Relaxed surfaces of Mn3Ni2RhP3 (Amm2)

Miller indices refer to the conventional cell with roughly a = 3.5 Å, b = 10.2 Å, c = 6.1 Å. A slab's termination, or an adsorbate's site, needn't be the most stable one. Unless it was free, the lattice is the bulk crystal's, which may come from another functional.

A (140) slab with Mn9Ni6P9 beyond the crystal's formula (Mn21Ni14P21Rh4, net moment 4.1 μB), relaxed in r2SCAN:
60
Lattice="6.0906 0 0 -3.0453 8.7637 0 0 0 27.6367" pbc="T T F"
P 0.645 2.519 7.271
Mn -0.613 4.597 7.349
P 0.742 8.716 7.565
Mn -2.906 8.616 7.651
Ni 4.692 2.017 7.761
P 3.632 6.154 7.79
Ni 1.45 6.659 7.806
Mn 2.321 4.124 8.136
Rh 2.223 1.387 8.593
Mn -0.654 7.422 9.185
P 0.61 5.319 9.364
P 3.807 2.853 9.598
Ni -1.651 5.01 9.714
Ni 4.501 0.537 9.758
Mn 0.164 2.869 9.757
P 0.662 0.35 10.044
Mn 2.51 6.83 10.072
Mn 2.488 1.608 11.365
P 0.62 8.073 11.401
Ni 4.491 3.391 11.729
Mn 0.102 5.578 11.717
Ni -1.574 7.851 11.722
P 3.8 5.564 11.774
Mn 5.548 0.983 12.112
P 0.68 3.203 12.104
Rh 2.198 7.026 12.778
Mn 2.484 4.331 13.378
P 3.694 2.191 13.452
Ni 1.479 1.908 13.797
Ni -1.567 6.258 13.84
P -2.303 8.465 13.818
Mn 0.068 8.465 13.818
P 0.648 5.975 14.185
Mn -0.561 3.835 14.258
Rh 5.243 1.141 14.859
P 3.725 4.963 15.532
Mn 2.502 7.183 15.525
Ni 1.471 0.315 15.915
P 0.754 2.602 15.862
Mn 3.148 2.588 15.92
Ni 1.446 4.775 15.908
P 3.665 0.093 16.236
Mn -0.557 6.558 16.272
Mn 5.555 1.336 17.565
P -2.383 7.816 17.592
Ni 1.394 3.156 17.922
Mn 3.209 5.297 17.88
Ni 1.456 7.629 17.878
P 0.761 5.313 18.039
P 3.655 2.847 18.272
Mn 2.392 0.744 18.452
Rh -0.822 6.779 19.043
Mn -0.725 4.042 19.501
Ni 4.495 1.507 19.831
P 0.586 2.012 19.847
Ni 1.647 6.149 19.875
Mn 3.185 8.314 19.986
P 0.742 8.214 20.072
Mn 2.432 3.57 20.287
P 3.691 5.647 20.365
